Relaxed surfaces of Tl2Mo2TeO9 (C2/c)

Miller indices refer to the conventional cell with roughly a = 21.2 Å, b = 7.5 Å, c = 11.3 Å, beta = 102.8°. A slab's termination, or an adsorbate's site, needn't be the most stable one. Unless it was free, the lattice is the bulk crystal's, which may come from another functional.

A (11-2) slab (24 Mo, 108 O, 12 Te and 24 Tl atoms), relaxed in r2SCAN+rVV10 with the first 58 atoms held:
168
Lattice="11.245 0 0 3.8529 17.3162 0 0 0 28.4291" pbc="T T F"
O 11.294 15.936 11.807
O 12.361 5.943 12.105
O 12.781 11.851 12.275
O 8.551 15.635 12.427
O 5.478 3.133 12.501
O 8.979 8.135 12.544
Te 10.033 17.13 12.466
Tl 5.75 12.729 12.555
O 6.358 6.758 12.75
O 4.405 8.646 12.799
Te 2.322 8.823 12.756
O 8.52 10.786 12.861
Tl 5.424 17.241 12.921
Tl 13.427 15.701 12.977
Mo 9.759 9.598 13.106
O 0.741 2.627 13.274
O 7.728 0.799 13.468
Tl 9.144 3.125 13.532
O 11.675 8.22 13.453
Mo 4.815 6.95 13.554
O 4.33 5.151 13.892
O 10.344 5.827 13.919
O 2.671 7.28 13.858
O 2.456 10.077 14.119
O 12.131 13.735 14.106
O 6.542 14.715 14.109
Mo 5.354 3.55 14.167
O 11.14 10.924 14.17
Mo 12.907 12.199 14.159
Mo 11.929 6.483 14.263
O 3.349 12.634 14.321
O 9.005 13.614 14.323
Mo 8.229 15.15 14.27
O 9.996 16.424 14.259
O 7.435 17.271 14.31
O 6.939 4.205 14.51
O 1.708 4.881 14.537
O 3.367 2.752 14.571
Mo 1.223 3.083 14.875
Tl 8.139 6.908 14.897
O 5.608 1.813 14.977
O 9.555 9.233 14.961
O 5.297 7.405 15.156
Mo 7.524 0.434 15.324
Tl 4.467 10.108 15.508
Tl 7.708 11.647 15.452
O 1.633 1.386 15.631
O 12.615 16.563 15.568
Te 3.716 1.21 15.673
O 10.925 3.275 15.68
O 8.304 1.897 15.886
O 11.805 6.9 15.928
Tl 4.141 14.62 15.874
Te 11.103 10.219 15.963
O 12.585 11.713 16.002
O 8.355 15.498 16.155
O 4.922 4.089 16.324
O 9.841 11.413 16.622
O 1.253 4.061 7.053
O 2.551 10.5 7.2
O 4.393 6.159 7.765
Te 12.541 11.591 7.949
Tl 8.478 7.183 7.966
O 11.037 10.161 7.965
O 11.858 14.857 7.99
O 10.777 5.927 8.227
Te 4.771 3.373 8.307
O 8.891 1.424 8.399
O 6.821 3.225 8.42
Tl 4.537 10.3 8.414
Tl 8.041 11.875 8.405
Mo 12.02 4.738 8.531
O 7.149 14.408 8.745
O 2.834 12.677 8.95
O 2.98 2.705 8.99
Tl 4.256 15.014 8.975
O 5.129 1.621 9.059
Mo 7.364 1.56 9.167
O 10.784 17.051 9.273
O 1.7 0.342 9.408
Mo 4.521 6.638 9.41
O 3.762 8.199 9.488
O 2.233 5.506 9.594
O 9.071 9.138 9.575
Mo 11.722 15.398 9.589
O 11.338 3.572 9.652
O 6.241 6.99 9.682
Mo 10.759 9.662 9.74
O 4.822 4.494 9.826
O 12.538 10.939 9.769
O 9.952 11.799 9.841
Mo 3.222 1.033 9.865
O 11.593 8.17 9.911
O 9.757 14.6 10.047
O 13.319 15.996 9.974
O 8.077 16.749 10
Mo 7.605 14.916 10.335
Tl 10.619 1.312 10.462
O 11.983 13.651 10.49
O 7.756 1.965 10.803
Mo 13.893 12.305 10.794
Tl 10.122 6.322 11.049
O 3.898 11.111 11.001
Tl 7.047 4.671 11.058
O 8.01 13.247 11.109
O 6.058 15.139 11.12
Te 10.143 13.082 11.183
Tl 6.669 9.115 11.273
Te 2.533 4.941 11.433
O 3.433 13.754 11.385
O 3.067 1.476 11.518
O 3.868 6.282 11.453
O 10.857 10.036 11.657
O 10.278 17.312 16.772
O 2.971 8.557 16.911
O 2.17 3.751 16.976
Te 3.505 5.091 16.996
O 6.458 13.595 17.044
Tl 10.614 0.918 17.156
Te 10.993 14.267 17.246
O 3.833 12.21 17.31
O 13.126 14.102 17.321
Tl 7.161 3.711 17.381
Tl 10.236 5.361 17.371
O 5.993 16.238 17.429
O 9.527 8.068 17.627
Mo 7.243 15.043 17.635
O 9.153 13.698 17.939
Tl 6.664 8.72 17.967
Mo 13.531 12.432 18.094
O 13.059 10.6 18.429
O 11.379 12.749 18.382
O 5.69 1.862 18.518
O 7.817 11.353 18.456
O 12.461 5.538 18.603
Mo 2.817 8.999 18.564
O 11.184 15.55 18.589
Mo 6.524 0.37 18.69
O 11.042 3.043 18.747
O 8.598 16.41 18.66
O 3.805 4.527 18.836
O 5.946 6.46 18.777
Mo 9.414 11.951 18.84
O 8.212 0.895 18.854
O 2.276 1.833 18.941
Mo 1.517 3.394 19.019
O 4.338 9.691 19.021
O 10.352 10.297 19.156
Mo 9.919 8.473 19.262
O 3.058 7.327 19.439
O 12.154 8.412 19.37
Tl 5.635 12.334 19.454
O 7.057 14.671 19.479
O 13.987 12.94 19.684
Mo 5.263 5.295 19.898
O 10.462 6.807 20.009
O 8.392 8.608 20.03
Tl 13.095 15.473 20.024
Tl 5.354 17.048 20.015
Te 12.512 6.659 20.122
O 6.506 4.105 20.203
O 9.278 12.492 20.439
Tl 8.805 2.849 20.463
Te 8.595 15.758 20.48
O 10.099 17.188 20.465
O 1.645 3.873 20.664
O 7.339 16.849 21.229
O 4.785 5.972 21.376

A (101) slab (24 Mo, 108 O, 12 Te and 24 Tl atoms), relaxed in r2SCAN+rVV10:
168
Lattice="7.528 0 0 0 26.1296 0 0 0 31.3323" pbc="T T F"
O 3.258 1.974 7.356
O 0.506 15.039 7.356
Tl 5.912 0.733 7.643
Tl 5.38 13.798 7.643
O 1.041 0.499 7.815
O 2.723 13.563 7.815
O 5.717 3.088 8.049
O 5.575 16.152 8.049
Te 4.025 3.757 8.067
Te 7.267 16.821 8.067
Mo 2.383 1.04 8.735
Mo 1.381 14.105 8.735
O 0.297 12.783 9.003
O 3.467 25.847 9.003
O 3.123 2.881 9.579
Tl 5.976 10.865 9.589
O 0.641 15.945 9.579
Tl 5.316 23.93 9.589
O 4.353 4.965 9.697
O 6.939 18.03 9.697
O 6.213 0.796 10.344
O 5.079 13.861 10.344
O 1.458 1.094 10.42
O 2.306 14.159 10.42
O 3.615 11.63 10.46
O 0.149 24.694 10.46
Mo 0.025 0.138 11.197
Mo 3.739 13.203 11.197
Mo 3.747 4.145 11.261
Mo 0.017 17.21 11.261
O 7.023 11.431 11.775
O 4.269 24.496 11.775
O 2.272 3.2 11.994
O 5.084 3.341 11.967
O 1.492 16.265 11.994
O 6.208 16.406 11.967
O 3.553 5.616 12.186
O 4.95 9.712 12.213
Tl 2.149 9.985 12.189
O 0.211 18.68 12.186
O 6.342 22.776 12.213
Tl 1.615 23.05 12.189
Te 3.441 0.163 12.52
O 1.993 12.422 12.475
Te 0.323 13.228 12.52
O 1.771 25.487 12.475
O 0.285 1.598 12.801
O 4.692 12.52 12.799
O 3.479 14.662 12.801
O 6.6 25.585 12.799
Tl 5.589 7.183 12.893
Tl 5.703 20.248 12.893
Mo 6.047 10.634 13.223
Mo 5.245 23.699 13.223
O 0.184 4.595 13.253
O 3.58 17.66 13.253
Mo 1.306 3.336 13.625
Mo 2.458 16.401 13.625
O 7.146 9.396 13.724
O 4.146 22.46 13.724
O 2.864 1.393 14.095
Tl 1.741 6.836 14.149
O 7.233 12.283 14.078
O 0.9 14.458 14.095
Tl 2.023 19.9 14.149
O 4.059 25.347 14.078
Te 7.237 0.628 14.369
Te 4.055 13.693 14.369
O 5.548 1.394 14.511
Tl 5.315 3.834 14.515
O 5.744 14.459 14.511
Tl 5.977 16.899 14.515
O 2.489 4.168 14.612
O 1.275 17.233 14.612
O 3.977 8.18 14.78
O 5.062 10.804 14.825
O 7.315 21.245 14.78
O 6.23 23.868 14.825
O 2.396 10.37 14.871
O 1.368 23.435 14.871
O 0.437 2.483 15.072
O 3.327 15.548 15.072
Mo 3.744 0.691 15.656
Mo 3.744 9.683 15.676
Mo 0.02 13.756 15.656
Mo 0.02 22.748 15.676
O 0.437 7.891 16.261
O 3.327 20.956 16.261
O 2.396 0.004 16.462
O 6.23 12.635 16.507
O 1.368 13.069 16.462
O 5.062 25.7 16.507
O 3.977 2.194 16.553
O 7.315 15.259 16.553
O 2.489 6.207 16.72
O 1.275 19.271 16.72
Tl 5.315 6.54 16.817
O 5.548 8.98 16.821
Tl 5.977 19.605 16.817
O 5.744 22.045 16.821
Te 7.237 9.746 16.963
Te 4.055 22.811 16.963
Tl 1.741 3.539 17.183
O 2.864 8.981 17.237
Tl 2.023 16.603 17.183
O 0.9 22.046 17.237
O 4.059 11.156 17.255
O 7.233 24.221 17.255
O 7.146 0.979 17.608
O 4.146 14.044 17.608
Mo 1.306 7.038 17.707
Mo 2.458 20.103 17.707
O 0.184 5.779 18.079
Mo 5.245 12.805 18.109
O 3.58 18.844 18.079
Mo 6.047 25.87 18.109
Tl 5.589 3.191 18.439
Tl 5.703 16.256 18.439
O 0.285 8.777 18.531
O 6.6 10.919 18.533
O 3.479 21.841 18.531
O 4.692 23.984 18.533
Te 3.441 10.211 18.813
Te 0.323 23.276 18.813
O 1.771 11.017 18.857
O 1.993 24.082 18.857
Tl 2.149 0.389 19.143
O 4.95 0.663 19.119
O 3.553 4.759 19.146
Tl 1.615 13.454 19.143
O 6.342 13.728 19.119
O 0.211 17.823 19.146
O 2.272 7.174 19.338
O 1.492 20.239 19.338
O 5.084 7.033 19.366
O 6.208 20.098 19.366
O 4.269 12.008 19.557
O 7.023 25.073 19.557
Mo 3.747 6.229 20.072
Mo 0.025 10.236 20.135
Mo 0.017 19.294 20.072
Mo 3.739 23.301 20.135
O 1.458 9.28 20.912
O 0.149 11.809 20.873
O 2.306 22.345 20.912
O 3.615 24.874 20.873
O 6.213 9.579 20.988
O 5.079 22.643 20.988
O 4.353 5.409 21.635
O 6.939 18.474 21.635
Tl 5.316 12.574 21.744
Tl 5.976 25.639 21.744
O 3.123 7.494 21.754
O 0.641 20.558 21.754
O 3.467 10.656 22.329
O 0.297 23.721 22.329
Mo 2.383 9.334 22.598
Mo 1.381 22.399 22.598
Te 4.025 6.618 23.265
O 5.717 7.287 23.283
Te 7.267 19.683 23.265
O 5.575 20.351 23.283
O 1.041 9.876 23.517
O 2.723 22.94 23.517
Tl 5.912 9.641 23.69
Tl 5.38 22.706 23.69
O 3.258 8.4 23.976
O 0.506 21.465 23.976
